Relaxed structures: Pnma GeS(001) on Fd-3m Y2Ti2O7(110)

2 cells of GeS(001) on 1 of Y2Ti2O7(110), with [010] along [1-10]; the film is strained by −1.1% and −4.2% in the plane and +2.3% along its normal. The learned potential PET-MAD placed the film on the substrate, for up to three pairs of terminations. DFT then relaxed up to 6 Å on each side of the interface, with the rest of the substrate held and the rest of the film rigid, and the same atoms of each slab alone.

The interface (40 Ge, 84 O, 40 S, 24 Ti and 24 Y atoms), relaxed in r2SCAN+rVV10:
212
Lattice="7.1271 0 0 0 10.0793 0 0 0 60.48" pbc="T T F"
O 2 2.576 7.179
O 5.124 2.575 7.176
Ti 3.562 3.559 7.532
Y 7.125 4.025 7.496
O 2.16 5.068 7.713
O 4.972 5.071 7.714
O 0.002 5.932 8.799
O 3.562 0.152 9.12
O 3.564 7.019 9.111
O 0 9.928 9.071
Y 1.793 1.359 9.154
Y 5.333 1.358 9.154
O 7.126 2.785 9.192
O 3.563 3.017 9.248
Ti 1.869 6.147 9.204
Ti 5.257 6.149 9.203
O 1.45 7.645 10.465
O 5.677 7.645 10.465
O 2 5.03 10.636
O 5.125 5.031 10.634
Ti 0 8.946 10.634
Y 3.565 8.757 10.654
Ti 3.565 3.728 11.108
Y 0.001 3.649 11.15
O 1.444 0.04 11.266
O 5.68 0.04 11.263
O 2.118 2.55 11.31
O 5.009 2.55 11.311
O 3.562 7.64 12.649
Ti 1.795 1.181 12.744
Ti 5.347 1.183 12.744
O 3.563 4.652 12.705
Y 5.402 6.449 12.711
Y 1.722 6.451 12.708
O 7.126 8.039 12.712
O 3.566 0.519 12.775
O 0 2.076 12.757
O 7.125 5.097 12.763
O 1.461 0 14.189
O 5.666 0 14.189
O 2.103 2.52 14.189
O 5.024 2.52 14.189
Y 0 3.78 14.51
Ti 3.564 3.78 14.51
Ti 0 8.819 14.51
Y 3.564 8.819 14.51
O 2.103 5.04 14.831
O 5.024 5.04 14.831
O 1.461 7.559 14.831
O 5.666 7.559 14.831
O 3.564 0 16.292
Y 1.782 1.26 16.292
Y 5.345 1.26 16.292
O 0 2.52 16.292
O 3.564 2.974 16.292
O 0 5.494 16.292
Ti 1.782 6.3 16.292
Ti 5.345 6.3 16.292
O 3.564 7.106 16.292
O 0 9.625 16.292
O 2.103 5.04 17.752
O 5.024 5.04 17.752
O 1.461 7.559 17.752
O 5.666 7.559 17.752
Y 0 3.78 18.073
Ti 3.564 3.78 18.073
Ti 0 8.819 18.073
Y 3.564 8.819 18.073
O 1.461 0 18.394
O 5.666 0 18.394
O 2.103 2.52 18.394
O 5.024 2.52 18.394
O 3.564 0.454 19.855
Ti 1.782 1.26 19.855
Ti 5.345 1.26 19.855
O 0 2.066 19.855
O 3.564 4.586 19.855
O 0 5.04 19.855
Y 1.782 6.3 19.855
Y 5.345 6.3 19.855
O 3.564 7.559 19.855
O 0 8.013 19.855
O 1.461 0 21.316
O 5.666 0 21.316
O 2.103 2.52 21.316
O 5.024 2.52 21.316
Y 0 3.78 21.637
Ti 3.564 3.78 21.637
Ti 0 8.819 21.637
Y 3.564 8.819 21.637
O 2.103 5.04 21.958
O 5.024 5.04 21.958
O 1.461 7.559 21.958
O 5.666 7.559 21.958
O 3.571 0.039 23.382
Y 1.84 1.379 23.416
Y 5.304 1.377 23.415
O 3.573 2.987 23.424
O 7.123 5.563 23.359
Ti 1.769 6.233 23.387
Ti 5.349 6.236 23.387
O 3.559 7.114 23.406
O 0.008 2.585 23.479
O 7.123 9.666 23.452
O 2.095 5.043 24.845
O 5.004 5.068 24.848
O 1.435 7.574 24.844
O 5.677 7.58 24.849
Y 3.56 8.694 25.041
Ti 7.117 8.754 25.111
O 5.533 -0.001 25.501
Y 0.025 3.687 25.469
Ti 3.571 3.909 25.454
O 1.615 10.067 25.485
O 2.129 2.563 25.635
O 5.06 2.6 25.658
Ti 1.762 1.112 26.901
Ti 5.439 1.144 26.908
O 7.1 5.204 26.936
Y 1.751 6.393 26.876
Y 5.328 6.395 26.911
O 7.104 8.113 26.932
O 0.053 1.931 27.039
O 3.539 4.89 26.995
O 3.534 7.825 27.009
O 3.607 0.986 27.42
O 1.513 9.875 28.275
O 5.786 10.019 28.339
Ti 0.071 8.742 28.731
Y 3.732 9.158 28.827
O 1.257 7.232 28.987
O 5.473 7.545 29.028
Ge 5.041 5.979 30.026
Ge 1.429 5.737 30.132
S 0.641 9.781 31.104
S 4.29 0.104 31.316
S 3.184 6.827 31.281
S 6.705 6.324 31.63
Ge 6.434 3.905 32.329
Ge 2.54 9.087 32.49
Ge 2.807 3.402 32.591
Ge 6.078 9.25 32.677
S 6.31 1.337 33.881
S 2.712 1.368 33.948
S 1.029 4.319 33.935
S 4.621 4.344 33.853
Ge 1.02 6.743 34.478
Ge 4.53 6.749 34.451
Ge 0.913 1.676 35.528
Ge 4.572 1.658 35.502
S 6.333 6.406 36.031
S 2.776 6.388 36.086
S 0.984 9.408 36.149
S 4.531 9.401 36.144
Ge 2.761 4.036 36.727
Ge 6.324 4.036 36.727
Ge 2.757 9.078 37.755
Ge 6.32 9.078 37.755
S 0.977 4.372 38.32
S 4.54 4.372 38.32
S 2.76 1.344 38.424
S 6.323 1.344 38.424
Ge 0.976 6.719 38.974
Ge 4.539 6.719 38.974
Ge 0.977 1.674 40.021
Ge 4.541 1.674 40.021
S 2.76 6.381 40.567
S 6.324 6.381 40.567
S 0.976 9.408 40.676
S 4.54 9.408 40.676
Ge 2.761 4.036 41.238
Ge 6.324 4.036 41.238
Ge 2.757 9.078 42.266
Ge 6.32 9.078 42.266
S 0.977 4.372 42.831
S 4.54 4.372 42.831
S 2.76 1.344 42.935
S 6.323 1.344 42.935
Ge 0.976 6.719 43.485
Ge 4.539 6.719 43.485
Ge 0.977 1.674 44.532
Ge 4.541 1.674 44.532
S 2.76 6.381 45.077
S 6.324 6.381 45.077
S 0.976 9.408 45.187
S 4.54 9.408 45.187
Ge 2.761 4.036 45.748
Ge 6.324 4.036 45.748
Ge 2.757 9.078 46.776
Ge 6.32 9.078 46.776
S 0.977 4.372 47.341
S 4.54 4.372 47.341
S 2.756 1.331 47.507
S 6.32 1.331 47.507
Ge 0.976 6.699 48.065
Ge 4.54 6.699 48.065
Ge 0.974 1.696 49.092
Ge 4.537 1.696 49.092
S 2.759 6.365 49.647
S 6.322 6.365 49.647
S 0.981 9.422 49.818
S 4.544 9.422 49.818
Ge 2.758 4.02 50.323
Ge 6.322 4.02 50.323
Ge 2.76 9.06 51.392
Ge 6.324 9.06 51.392
S 0.975 4.442 51.897
S 4.539 4.442 51.897
S 2.762 1.409 51.966
S 6.325 1.409 51.966
Ge 0.98 2.412 53.236
Ge 4.544 2.412 53.236

The strained slab of Pnma GeS(001) alone (40 Ge and 40 S atoms), relaxed in r2SCAN+rVV10:
80
Lattice="7.1271 0 0 0 10.0793 0 0 0 36" pbc="T T F"
Ge 0.949 7.394 6.566
Ge 4.512 7.393 6.566
S 0.949 9.468 7.84
S 4.513 9.466 7.84
S 2.73 6.431 7.859
S 6.295 6.431 7.858
Ge 2.732 3.975 8.419
Ge 6.295 3.975 8.419
Ge 2.731 9.046 9.43
Ge 6.294 9.047 9.43
S 0.95 4.328 9.99
S 4.513 4.327 9.991
S 2.73 1.311 10.096
S 6.295 1.311 10.096
Ge 0.949 6.717 10.694
Ge 4.512 6.716 10.693
Ge 0.949 1.637 11.696
Ge 4.512 1.636 11.695
S 2.731 6.349 12.279
S 6.294 6.349 12.279
S 0.947 9.38 12.409
S 4.51 9.379 12.409
Ge 2.732 4.012 12.979
Ge 6.295 4.012 12.979
Ge 2.728 9.054 14.007
Ge 6.291 9.054 14.007
S 0.948 4.348 14.572
S 4.511 4.348 14.572
S 2.73 1.32 14.676
S 6.294 1.32 14.676
Ge 0.947 6.695 15.226
Ge 4.51 6.695 15.226
Ge 0.948 1.65 16.273
Ge 4.512 1.65 16.273
S 2.731 6.356 16.819
S 6.294 6.356 16.819
S 0.947 9.383 16.928
S 4.51 9.383 16.928
Ge 2.732 4.012 17.489
Ge 6.295 4.012 17.489
Ge 2.728 9.054 18.518
Ge 6.291 9.054 18.518
S 0.948 4.348 19.083
S 4.511 4.348 19.083
S 2.73 1.32 19.186
S 6.294 1.32 19.186
Ge 0.947 6.695 19.736
Ge 4.51 6.695 19.736
Ge 0.948 1.65 20.783
Ge 4.512 1.65 20.783
S 2.731 6.356 21.329
S 6.294 6.356 21.329
S 0.947 9.383 21.438
S 4.51 9.383 21.438
Ge 2.732 4.012 22
Ge 6.295 4.012 22
Ge 2.728 9.054 23.028
Ge 6.291 9.054 23.028
S 0.948 4.348 23.593
S 4.511 4.348 23.593
S 2.727 1.307 23.759
S 6.29 1.307 23.759
Ge 0.947 6.675 24.317
Ge 4.51 6.675 24.317
Ge 0.945 1.672 25.344
Ge 4.508 1.672 25.344
S 2.729 6.341 25.899
S 6.293 6.341 25.899
S 0.951 9.398 26.07
S 4.515 9.398 26.07
Ge 2.729 3.996 26.575
Ge 6.292 3.996 26.575
Ge 2.731 9.036 27.644
Ge 6.295 9.036 27.644
S 0.946 4.418 28.149
S 4.51 4.418 28.149
S 2.732 1.385 28.218
S 6.296 1.385 28.218
Ge 0.951 2.387 29.488
Ge 4.514 2.387 29.488
